Relaxed point defects in AuInSe2 (R-3m)

Each is one defect in a periodic cell, named by the atoms that it adds and removes. Nearby atoms may have rearranged, and its site needn't be the most stable one. Unless it was free, the lattice is the bulk crystal's, which may come from another functional.

One In vacancy (Au16In15Se32, net moment 1 μB), relaxed in r2SCAN:
63
Lattice="8.1473 -4.7038 -7.6735 0 9.4077 -7.6735 0 0 23.0206" pbc="T T T"
In 6.124 3.528 -11.485
Se 8.142 2.501 -9.946
Au 5.875 5.986 -7.735
Au 6.113 -1.08 -7.62
Se 8.115 -4.669 -5.34
Se 5.963 5.924 -5.348
Se 6.077 -1.017 -5.218
Se 4.097 2.311 -5.223
Se 2.028 5.877 -5.202
In 8.122 -2.292 -3.977
In 0.016 4.712 -3.801
In 1.992 8.236 -3.83
In 4.133 4.66 -3.727
In 5.88 1.154 -3.409
Se 6.084 -3.479 -2.46
Se 6.273 3.565 -2.479
Se 8.144 0.028 -2.39
Se 2.033 3.513 -2.372
Se 3.889 -0.133 -2.307
Se 4.042 7.036 -2.339
Au 6.028 3.404 -0.092
Au 0.21 8.278 -0.076
Au 2.045 3.662 0.028
Au 4.007 -0.142 0.085
Au 4.075 6.97 0.062
Se 0.328 8.962 2.217
Se 6.098 3.473 2.325
Se 2.022 3.714 2.432
Se 4.105 -0.074 2.469
Se 4.065 7.011 2.468
In 4.08 2.33 3.746
In 8.118 2.275 3.807
In 6.17 -1.254 3.996
In 2.249 5.859 4.242
Se 8.12 -2.611 5.24
Se 2.031 1.252 5.153
Se 8.144 4.67 5.195
Se 6.097 1.159 5.315
Se 1.929 8.262 5.251
Se 4.247 4.581 5.368
Au 2.259 1.266 7.53
Au 2.191 8.118 7.633
Au 6.133 1.198 7.733
Au 0.011 4.746 7.696
Au 4.077 4.483 7.765
Se 2.156 1.105 9.914
Se 2.049 8.169 10.041
Se 0 4.634 10.101
Se 6.093 1.158 10.151
Se 3.967 4.541 10.16
In 6.167 -3.556 11.407
In 4.049 6.984 11.443
In 4.089 -0.113 11.706
In 1.9 3.498 11.798
Se 6.188 -1.222 13.003
Se 4.052 2.297 12.996
Se 2.007 5.899 13.011
Au 8.112 -4.684 15.276
Au 0.009 2.454 15.284
Au 4.009 2.198 15.398
Au 1.962 5.919 15.417
Se 0.013 2.408 17.698
In 2.007 1.165 19.105
